Relaxed surfaces of Ti2ON (P4/mmm)

Miller indices refer to the conventional cell with roughly a = 3.0 Å, c = 4.3 Å. A slab's termination, or an adsorbate's site, needn't be the most stable one. Unless it was free, the lattice is the bulk crystal's, which may come from another functional.

A (110) slab (4 N, 4 O and 8 Ti atoms), relaxed in r2SCAN with the first 8 atoms held:
16
Lattice="4.2449 0 0 0 4.2429 0 0 0 21.0644" pbc="T T F"
Ti 0 0 9.471
O 2.122 0 9.471
N 0 2.121 9.471
Ti 2.122 2.121 9.471
N 0 0 11.593
Ti 2.122 0 11.593
Ti 0 2.121 11.593
O 2.122 2.121 11.593
N 0 0 7.236
O 2.122 2.121 7.269
Ti 2.122 0 7.46
Ti 0 2.121 7.497
Ti 0 0 13.567
Ti 2.122 2.121 13.604
O 2.122 0 13.795
N 0 2.121 13.828

A (110) slab (4 N, 4 O and 8 Ti atoms), relaxed in r2SCAN with the first 8 atoms held:
16
Lattice="4.2449 0 0 0 4.2429 0 0 0 21.0644" pbc="T T F"
N 0 0 5.986
O 2.122 2.121 6.019
Ti 2.122 0 6.21
Ti 0 2.121 6.247
Ti 0 0 8.221
O 2.122 0 8.221
N 0 2.121 8.221
Ti 2.122 2.121 8.221
N 0 0 10.337
Ti 0 2.121 10.34
O 2.122 2.121 10.315
Ti 2.122 0 10.512
Ti 0 0 12.343
Ti 2.122 2.121 12.362
O 2.122 0 12.634
N 0 2.121 12.596

A (110) slab with H added as an adsorbate (1 H, 8 N, 8 O and 16 Ti atoms), relaxed in r2SCAN with the first 16 atoms held:
33
Lattice="4.2449 4.2429 0 -4.2449 4.2429 0 0 0 21.0644" pbc="T T F"
N 0 0 5.986
O -2.122 2.121 6.019
O 2.122 2.121 6.019
N 0 4.243 5.986
Ti 0 2.121 6.247
Ti -2.122 4.243 6.21
Ti 2.122 4.243 6.21
Ti 0 6.364 6.247
Ti 0 0 8.221
Ti -2.122 2.121 8.221
N 0 2.121 8.221
Ti 2.122 2.121 8.221
O -2.122 4.243 8.221
Ti 0 4.243 8.221
O 2.122 4.243 8.221
N 0 6.364 8.221
Ti 0.022 2.11 10.293
O -2.123 2.173 10.333
N 0.006 4.235 10.344
Ti -2.122 4.321 10.344
Ti -0.022 6.353 10.293
N -0.006 8.478 10.344
O 2.122 2.19 10.353
Ti 2.123 4.301 10.581
Ti 0.054 4.245 12.341
Ti 4.191 4.245 12.341
O -2.122 4.243 12.398
Ti 2.123 6.218 12.368
N -0.003 2.115 12.5
N 0.003 6.358 12.499
Ti 2.123 2.163 12.643
O 2.123 4.204 12.738
H -2.122 6.244 14.361

A (110) slab (8 N, 8 O and 16 Ti atoms), relaxed in r2SCAN with the first 16 atoms held:
32
Lattice="4.2449 4.2429 0 -4.2449 4.2429 0 0 0 21.0644" pbc="T T F"
N 0 0 5.986
O -2.122 2.121 6.019
O 2.122 2.121 6.019
N 0 4.243 5.986
Ti 0 2.121 6.247
Ti -2.122 4.243 6.21
Ti 2.122 4.243 6.21
Ti 0 6.364 6.247
Ti 0 0 8.221
Ti -2.122 2.121 8.221
N 0 2.121 8.221
Ti 2.122 2.121 8.221
O -2.122 4.243 8.221
Ti 0 4.243 8.221
O 2.122 4.243 8.221
N 0 6.364 8.221
Ti 0 2.09 10.314
O -2.123 2.27 10.31
O 2.122 2.27 10.309
N 0 4.219 10.334
Ti -0.001 6.333 10.314
N 0 8.462 10.334
Ti -2.122 4.394 10.5
Ti 2.123 4.392 10.497
Ti 0.001 4.212 12.326
Ti -2.122 6.234 12.341
Ti 2.123 6.237 12.342
Ti 0 8.455 12.326
N 0 2.087 12.563
O -2.122 4.164 12.604
O 2.123 4.164 12.602
N 0 6.33 12.563

A (110) slab with S added as an adsorbate (8 N, 8 O, 1 S and 16 Ti atoms), relaxed in r2SCAN with the first 16 atoms held:
33
Lattice="4.2449 4.2429 0 -4.2449 4.2429 0 0 0 21.0644" pbc="T T F"
N 0 0 5.986
O -2.122 2.121 6.019
O 2.122 2.121 6.019
N 0 4.243 5.986
Ti 0 2.121 6.247
Ti -2.122 4.243 6.21
Ti 2.122 4.243 6.21
Ti 0 6.364 6.247
Ti 0 0 8.221
Ti -2.122 2.121 8.221
N 0 2.121 8.221
Ti 2.122 2.121 8.221
O -2.122 4.243 8.221
Ti 0 4.243 8.221
O 2.122 4.243 8.221
N 0 6.364 8.221
N -0.009 0.017 10.343
Ti -0.033 2.143 10.301
Ti -2.123 4.169 10.337
N 0.009 4.26 10.343
O -2.123 6.301 10.337
Ti 0.033 6.386 10.301
O 2.122 6.314 10.364
Ti 2.122 4.16 10.574
Ti 0.056 4.248 12.346
Ti 4.189 4.248 12.346
Ti 2.122 2.295 12.381
O -2.123 4.234 12.352
N -0.009 2.148 12.467
N 0.009 6.391 12.467
O 2.122 4.373 12.686
Ti -2.123 2.203 13.029
S -2.123 2.51 15.101

A (110) slab with H added as an adsorbate (1 H, 8 N, 8 O and 16 Ti atoms), relaxed in RPBE with the first 16 atoms held:
33
Lattice="4.2934 4.2943 0 -4.2934 4.2943 0 0 0 21.1415" pbc="T T F"
N 0 0 5.982
O -2.147 2.147 5.994
O 2.147 2.147 5.994
N 0 4.294 5.982
Ti -2.147 4.294 6.216
Ti 2.147 4.294 6.216
Ti 0 2.147 6.257
Ti 0 6.442 6.257
Ti 0 0 8.247
Ti -2.147 2.147 8.247
N 0 2.147 8.247
Ti 2.147 2.147 8.247
O -2.147 4.294 8.247
Ti 0 4.294 8.247
O 2.147 4.294 8.247
N 0 6.442 8.247
Ti 0.023 2.139 10.353
O -2.147 2.182 10.383
O 2.147 2.205 10.385
N 0.008 4.289 10.394
N 4.285 4.289 10.394
Ti -2.147 4.362 10.426
Ti -0.023 6.434 10.353
Ti 2.147 4.331 10.636
Ti 0.043 4.303 12.411
Ti 4.25 4.303 12.411
Ti 2.147 6.319 12.441
O -2.147 4.295 12.519
N -0.005 2.148 12.592
N 0.005 6.442 12.592
Ti 2.147 2.213 12.726
O 2.147 4.288 12.82
H -2.147 6.414 14.466

A (110) slab with OH added as an adsorbate (1 H, 8 N, 9 O and 16 Ti atoms), relaxed in RPBE with the first 16 atoms held:
34
Lattice="4.2934 4.2943 0 -4.2934 4.2943 0 0 0 21.1415" pbc="T T F"
N 0 0 5.982
O -2.147 2.147 5.994
O 2.147 2.147 5.994
N 0 4.294 5.982
Ti -2.147 4.294 6.216
Ti 2.147 4.294 6.216
Ti 0 2.147 6.257
Ti 0 6.442 6.257
Ti 0 0 8.247
Ti -2.147 2.147 8.247
N 0 2.147 8.247
Ti 2.147 2.147 8.247
O -2.147 4.294 8.247
Ti 0 4.294 8.247
O 2.147 4.294 8.247
N 0 6.442 8.247
Ti 0.018 2.135 10.344
Ti -0.018 6.43 10.34
O -2.147 2.203 10.373
N 0.007 4.284 10.384
Ti -2.148 4.366 10.394
N -0.007 8.578 10.383
O 2.148 2.2 10.46
Ti 2.148 4.358 10.619
Ti 0.05 4.299 12.388
Ti 4.243 4.287 12.39
Ti 2.148 6.293 12.426
O -2.147 4.298 12.467
N -0.002 2.141 12.594
N 0.003 6.435 12.568
O 2.146 4.269 12.808
Ti 2.136 2.199 12.862
O -2.107 6.31 14.728
H 1.392 2.168 15.261

A (110) slab with F added as an adsorbate (1 F, 8 N, 8 O and 16 Ti atoms), relaxed in r2SCAN with the first 16 atoms held:
33
Lattice="4.2449 4.2429 0 -4.2449 4.2429 0 0 0 21.0644" pbc="T T F"
N 0 0 5.986
O -2.122 2.121 6.019
O 2.122 2.121 6.019
N 0 4.243 5.986
Ti 0 2.121 6.247
Ti -2.122 4.243 6.21
Ti 2.122 4.243 6.21
Ti 0 6.364 6.247
Ti 0 0 8.221
Ti -2.122 2.121 8.221
N 0 2.121 8.221
Ti 2.122 2.121 8.221
O -2.122 4.243 8.221
Ti 0 4.243 8.221
O 2.122 4.243 8.221
N 0 6.364 8.221
Ti 0.011 2.109 10.284
O -2.122 2.187 10.329
N 0.007 4.233 10.336
Ti -2.122 4.319 10.328
Ti -0.01 6.352 10.283
N -0.005 8.476 10.336
O 2.123 2.183 10.435
Ti 2.124 4.315 10.571
Ti 0.057 4.24 12.326
Ti 4.19 4.24 12.326
O -2.121 4.246 12.375
Ti 2.124 6.201 12.362
N -0.008 2.117 12.473
N 0.01 6.359 12.473
Ti 2.124 2.16 12.709
O 2.123 4.202 12.731
F -2.121 6.226 14.502

A (110) slab (8 N, 8 O and 16 Ti atoms), relaxed in r2SCAN with the first 16 atoms held:
32
Lattice="4.2449 4.2429 0 -4.2449 4.2429 0 0 0 21.0644" pbc="T T F"
N 0 0 5.986
O -2.122 2.121 6.019
O 2.122 2.121 6.019
N 0 4.243 5.986
Ti 0 2.121 6.247
Ti -2.122 4.243 6.21
Ti 2.122 4.243 6.21
Ti 0 6.364 6.247
Ti 0 0 8.221
Ti -2.122 2.121 8.221
N 0 2.121 8.221
Ti 2.122 2.121 8.221
O -2.122 4.243 8.221
Ti 0 4.243 8.221
O 2.122 4.243 8.221
N 0 6.364 8.221
Ti 0 2.121 10.33
N 0.003 4.242 10.334
N 4.245 4.242 10.333
O -2.122 6.358 10.315
Ti 0.001 6.365 10.33
O 2.123 6.353 10.314
Ti -2.122 4.234 10.495
Ti 2.124 4.235 10.536
Ti 0.014 4.241 12.339
Ti 4.233 4.241 12.339
Ti 2.124 2.139 12.36
Ti 2.124 6.352 12.359
N 0.001 2.12 12.584
O -2.121 4.243 12.61
N 0.001 6.363 12.584
O 2.123 4.244 12.673

A (110) slab with CO added as an adsorbate (1 C, 8 N, 9 O and 16 Ti atoms), relaxed in RPBE with the first 16 atoms held:
34
Lattice="4.2934 4.2943 0 -4.2934 4.2943 0 0 0 21.1415" pbc="T T F"
N 0 0 5.982
O -2.147 2.147 5.994
O 2.147 2.147 5.994
N 0 4.294 5.982
Ti -2.147 4.294 6.216
Ti 2.147 4.294 6.216
Ti 0 2.147 6.257
Ti 0 6.442 6.257
Ti 0 0 8.247
Ti -2.147 2.147 8.247
N 0 2.147 8.247
Ti 2.147 2.147 8.247
O -2.147 4.294 8.247
Ti 0 4.294 8.247
O 2.147 4.294 8.247
N 0 6.442 8.247
N -0.001 0.011 10.391
Ti -0.019 2.168 10.37
N 0.001 4.305 10.391
O -2.146 6.339 10.354
O 2.147 6.344 10.379
Ti 0.02 6.462 10.37
Ti -2.147 4.184 10.526
Ti 2.146 4.193 10.559
Ti 2.147 2.231 12.408
Ti 0.018 4.306 12.399
Ti 4.275 4.307 12.4
Ti -2.148 2.203 12.636
N 0.03 2.157 12.604
O -2.146 4.375 12.601
N -0.03 6.452 12.603
O 2.147 4.313 12.691
C -2.151 2.324 14.734
O -2.156 2.389 15.895
